Relaxed surfaces of RhBi2 (P-1)

Miller indices refer to the conventional cell with roughly a = 6.7 Å, b = 7.0 Å, c = 7.0 Å, alpha = 104.7°, beta = 100.5°, gamma = 105.8°. A slab's termination, or an adsorbate's site, needn't be the most stable one. Unless it was free, the lattice is the bulk crystal's, which may come from another functional.

A (100) slab (16 Bi and 8 Rh atoms), relaxed in r2SCAN+rVV10:
24
Lattice="7.055 0 0 -1.8022 6.8526 0 0 0 24.0703" pbc="T T F"
Bi 1.632 5.263 7.222
Bi 5.195 5.636 7.312
Bi 5.154 1.864 7.394
Bi 1.671 1.992 7.512
Rh -0.325 3.708 8.576
Rh 3.61 3.729 8.586
Rh 0.089 6.533 9.171
Rh 3.214 6.517 9.164
Bi -0.098 1.396 10.246
Bi 3.464 1.517 10.366
Bi 1.629 4.608 10.417
Bi 5.19 4.985 10.515
Bi -0.236 3.539 13.555
Bi 3.291 0.154 13.704
Bi 3.324 3.916 13.653
Bi 6.854 0.276 13.825
Rh 1.739 2.007 14.906
Rh 4.864 1.991 14.899
Rh 1.343 4.796 15.484
Rh 5.278 4.816 15.494
Bi 3.283 6.532 16.559
Bi -0.201 6.661 16.677
Bi -0.241 2.889 16.759
Bi 3.321 3.262 16.848
